Relaxed structures from a DFT study of Au on Mo's site in free-standing monolayer 2H-MoTe2

They can include metastable forms and reference structures, such as a clean host or a free molecule. Learned potentials proposed many of the starting structures, and made any amorphous part.

A slab (AuMo35Te72, charge -1), relaxed in r2SCAN+rVV10:
108
Lattice="21.2375 0 0 -10.6187 18.3922 0 0 0 20" pbc="T T F"
Te -0.042 2.295 8.131
Te 1.785 5.222 8.131
Te -1.783 5.252 8.082
Te -6.997 14.243 8.117
Te -8.693 17.222 8.15
Te -5.223 17.334 8.126
Te 7.101 2.038 8.189
Te 10.632 2.042 8.192
Te 14.169 2.018 8.216
Te 3.563 2.059 8.165
Te 5.316 5.131 8.185
Te 8.859 5.112 8.196
Te 12.401 5.101 8.211
Te 15.94 5.102 8.205
Te -3.551 8.202 8.2
Te 0.003 8.225 8.194
Te 3.548 8.21 8.183
Te 7.084 8.183 8.197
Te 10.62 8.18 8.206
Te 14.157 8.17 8.193
Te -5.296 11.225 8.193
Te 5.291 11.235 8.202
Te 8.828 11.249 8.225
Te 12.392 11.242 8.217
Te -1.764 11.251 8.184
Te 1.762 11.255 8.193
Te -3.511 14.291 8.204
Te 0.004 14.299 8.191
Te 3.521 14.291 8.233
Te 7.008 14.281 8.188
Te 10.582 14.306 8.246
Te 5.241 17.307 8.153
Te -1.743 17.363 8.186
Te 1.76 17.361 8.213
Te 17.728 1.98 8.282
Te 8.874 17.377 8.518
Au 0.62 0.39 9.841
Mo 1.824 3.232 9.928
Mo -6.911 18.36 9.935
Mo 10.612 0.006 9.995
Mo 12.392 3.047 9.998
Mo 5.324 3.077 9.959
Mo 8.866 3.063 9.984
Mo 15.917 3.07 10.001
Mo -1.811 3.355 9.958
Mo 7.083 6.139 9.984
Mo 10.624 6.132 9.993
Mo 14.176 6.139 9.994
Mo -3.513 6.153 9.986
Mo -0.015 6.167 9.967
Mo 3.532 6.176 9.973
Mo -1.774 9.227 9.988
Mo 1.781 9.223 9.987
Mo 5.307 9.196 9.994
Mo 8.842 9.193 10
Mo 12.401 9.186 9.996
Mo 15.917 9.198 9.993
Mo -3.526 12.241 9.99
Mo 3.519 12.235 10.007
Mo 10.616 12.246 10.008
Mo -7.036 12.268 9.992
Mo -0.009 12.264 9.996
Mo 7.02 12.256 10.014
Mo -8.706 15.146 9.971
Mo -5.301 15.32 9.973
Mo -1.745 15.328 9.99
Mo 1.74 15.316 10.007
Mo 5.279 15.322 10.034
Mo -3.519 18.362 9.975
Mo 3.534 18.35 10.014
Mo 8.705 15.159 10.06
Mo 6.839 18.263 10.053
Te 3.537 2.049 11.713
Te 17.751 2.03 11.725
Te -0.045 2.177 11.67
Te -8.795 17.288 11.663
Te 7.078 2.04 11.756
Te 10.618 2.046 11.793
Te 14.167 2.032 11.793
Te 5.304 5.112 11.758
Te 8.849 5.107 11.778
Te 12.399 5.105 11.779
Te 15.946 5.113 11.783
Te 1.773 5.173 11.781
Te -3.544 8.195 11.779
Te 0.004 8.204 11.767
Te 3.539 8.187 11.787
Te 7.078 8.168 11.789
Te 10.622 8.175 11.787
Te 14.16 8.17 11.797
Te -5.295 11.229 11.792
Te -1.769 11.245 11.798
Te 1.751 11.239 11.801
Te 5.281 11.213 11.809
Te 8.834 11.237 11.79
Te 12.406 11.238 11.78
Te -7.001 14.268 11.839
Te -3.525 14.301 11.764
Te -0.013 14.296 11.804
Te 3.497 14.278 11.8
Te 10.637 14.297 11.781
Te 8.707 17.273 11.769
Te -5.267 17.351 11.796
Te -1.765 17.368 11.787
Te 1.739 17.364 11.797
Te -1.762 5.227 11.857
Te 6.983 14.236 11.887
Te 5.197 17.31 11.918

A slab (AuMo35Te72, charge -1, net moment 2 μB), relaxed in rev-vdW-DF2:
108
Lattice="21.2289 0 0 -10.6145 18.3848 0 0 0 20" pbc="T T F"
Te -0.065 2.281 8.145
Te -1.783 5.203 8.118
Te 1.782 5.207 8.114
Te -7 14.239 8.118
Te -8.673 17.188 8.146
Te -5.214 17.324 8.115
Te 3.545 2.046 8.178
Te 7.09 2.034 8.181
Te 10.621 2.04 8.187
Te 14.146 2.024 8.213
Te 17.66 2.034 8.207
Te 5.307 5.122 8.181
Te 8.848 5.108 8.193
Te 12.387 5.104 8.198
Te 15.924 5.111 8.209
Te -3.545 8.194 8.187
Te 0 8.204 8.199
Te 3.546 8.202 8.183
Te 7.077 8.178 8.187
Te 10.614 8.176 8.198
Te 14.151 8.17 8.189
Te -5.29 11.218 8.187
Te -1.758 11.242 8.18
Te 1.768 11.249 8.183
Te 5.296 11.237 8.19
Te 8.826 11.238 8.213
Te 12.389 11.235 8.209
Te -3.51 14.282 8.2
Te 0.012 14.292 8.183
Te 3.542 14.302 8.227
Te 7.041 14.288 8.17
Te 10.592 14.278 8.207
Te 5.28 17.339 8.17
Te -1.739 17.355 8.183
Te 1.765 17.352 8.19
Te 8.886 17.388 8.446
Au 0.688 0.398 9.872
Mo 10.621 -0.001 10.002
Mo 17.522 0.005 10.041
Mo 5.318 3.07 9.972
Mo 8.851 3.056 9.993
Mo 12.372 3.06 10.006
Mo 15.909 3.065 10.011
Mo 1.806 3.246 9.95
Mo 19.329 3.259 9.982
Mo 0.002 6.134 9.983
Mo 7.072 6.137 9.993
Mo 10.617 6.13 10.002
Mo 14.151 6.14 10.004
Mo -3.509 6.166 10
Mo 3.521 6.16 9.985
Mo -1.78 9.218 9.999
Mo 1.78 9.218 9.997
Mo 5.31 9.199 10.002
Mo 8.836 9.185 10.006
Mo 12.393 9.185 10.004
Mo 15.92 9.191 10.003
Mo -3.522 12.234 9.999
Mo 3.528 12.236 10.01
Mo 10.609 12.246 10.011
Mo -7.029 12.263 10
Mo 0.001 12.257 10.003
Mo 7.026 12.263 10.015
Mo 12.486 15.11 9.982
Mo 8.765 15.173 10.041
Mo -5.301 15.32 9.984
Mo -1.741 15.317 9.997
Mo 1.746 15.322 10.01
Mo 5.326 15.332 10.026
Mo -6.902 18.326 9.95
Mo 3.519 18.338 10.015
Mo -3.519 18.354 9.986
Te 3.525 2.036 11.734
Te -0.059 2.174 11.705
Te -8.762 17.247 11.705
Te 8.791 17.332 11.715
Te 7.07 2.036 11.786
Te 10.609 2.042 11.814
Te 14.141 2.03 11.808
Te 17.676 2.067 11.816
Te 5.298 5.105 11.786
Te 8.84 5.104 11.799
Te 12.385 5.106 11.811
Te 15.928 5.121 11.8
Te 1.774 5.166 11.832
Te -3.54 8.192 11.816
Te 0.002 8.189 11.787
Te 3.54 8.184 11.807
Te 7.073 8.166 11.813
Te 10.614 8.172 11.81
Te 14.153 8.171 11.819
Te -5.29 11.223 11.816
Te -1.76 11.24 11.821
Te 1.761 11.239 11.823
Te 5.289 11.223 11.828
Te 8.829 11.231 11.808
Te 12.399 11.234 11.8
Te -3.521 14.292 11.787
Te -0.001 14.291 11.823
Te 3.528 14.293 11.804
Te 10.628 14.275 11.816
Te -5.254 17.339 11.832
Te -1.757 17.359 11.807
Te 1.75 17.354 11.828
Te -1.767 5.19 11.856
Te -7.003 14.26 11.857
Te 7.027 14.261 11.886
Te 5.25 17.34 11.886

A slab (AuMo35Te72, charge -2, net moment 1 μB), relaxed in rev-vdW-DF2:
108
Lattice="21.2289 0 0 -10.6145 18.3848 0 0 0 20" pbc="T T F"
Te -0.075 2.361 8.001
Te -8.608 17.139 8.002
Te 3.555 2.052 8.095
Te 5.31 5.136 8.15
Te -1.797 5.219 8.078
Te 1.785 5.239 8.064
Te -6.993 14.22 8.079
Te -5.185 17.311 8.065
Te 7.103 2.03 8.15
Te 10.632 2.036 8.185
Te 14.154 2.02 8.214
Te 17.667 1.985 8.225
Te 8.854 5.111 8.18
Te 12.392 5.102 8.197
Te 15.928 5.1 8.207
Te -3.548 8.198 8.179
Te -0.004 8.219 8.179
Te 3.547 8.216 8.165
Te 7.079 8.189 8.184
Te 10.615 8.18 8.197
Te 14.151 8.17 8.187
Te -5.289 11.213 8.179
Te -1.755 11.243 8.169
Te 5.294 11.248 8.193
Te 8.826 11.248 8.213
Te 12.381 11.244 8.207
Te 1.771 11.258 8.182
Te -3.499 14.273 8.18
Te 0.02 14.29 8.182
Te 3.545 14.304 8.233
Te 7.049 14.306 8.218
Te 10.553 14.307 8.225
Te -1.726 17.349 8.165
Te 1.774 17.346 8.193
Te 5.3 17.336 8.218
Te 8.965 17.432 8.531
Au 0.697 0.402 9.646
Mo 5.311 3.066 9.916
Mo 1.793 3.239 9.852
Mo -1.888 3.274 9.938
Mo -0.003 6.137 9.944
Mo -8.724 15.112 9.938
Mo -5.301 15.313 9.944
Mo -6.914 18.317 9.852
Mo 8.85 3.057 9.975
Mo 12.38 3.059 10.005
Mo 15.915 3.057 10.014
Mo 7.072 6.135 9.975
Mo 10.617 6.129 9.996
Mo 14.155 6.14 10.001
Mo -3.504 6.169 9.989
Mo 3.517 6.164 9.954
Mo -5.308 9.192 9.999
Mo -1.781 9.223 9.988
Mo 1.779 9.218 9.984
Mo 5.302 9.2 9.996
Mo 8.839 9.192 10.005
Mo 12.395 9.189 10.001
Mo -3.518 12.231 9.988
Mo 3.523 12.242 10.016
Mo -7.024 12.265 9.989
Mo -0.004 12.254 9.999
Mo 7.026 12.25 10.022
Mo 10.605 12.253 10.014
Mo -1.742 15.317 9.984
Mo 1.748 15.315 10.016
Mo -3.518 18.349 9.955
Mo 3.508 18.344 10.022
Mo 0.004 18.377 9.996
Mo 8.761 15.219 10.093
Mo 5.303 15.318 10.06
Mo 6.947 18.361 10.093
Te 3.495 2.018 11.644
Te -0.076 2.067 11.56
Te -8.865 17.285 11.561
Te 7.049 2.034 11.749
Te 5.285 5.088 11.748
Te 10.602 2.041 11.801
Te 14.148 2.032 11.815
Te 17.709 2.071 11.808
Te 1.761 5.124 11.771
Te 8.833 5.1 11.786
Te 12.387 5.107 11.805
Te 15.94 5.12 11.793
Te -1.755 5.182 11.828
Te -3.535 8.19 11.807
Te 0.003 8.176 11.765
Te 3.533 8.17 11.792
Te 7.069 8.161 11.801
Te 10.616 8.174 11.805
Te 14.155 8.172 11.815
Te -5.289 11.228 11.807
Te -1.765 11.238 11.816
Te 1.754 11.23 11.817
Te 5.284 11.218 11.83
Te 8.833 11.236 11.815
Te 12.404 11.244 11.792
Te -7.004 14.274 11.828
Te -3.533 14.299 11.765
Te -0.012 14.289 11.818
Te 3.511 14.284 11.829
Te 10.647 14.299 11.808
Te -5.297 17.348 11.772
Te -1.773 17.36 11.792
Te 1.743 17.352 11.831
Te 7.025 14.254 11.903
Te 5.243 17.341 11.904
Te 8.675 17.264 11.999
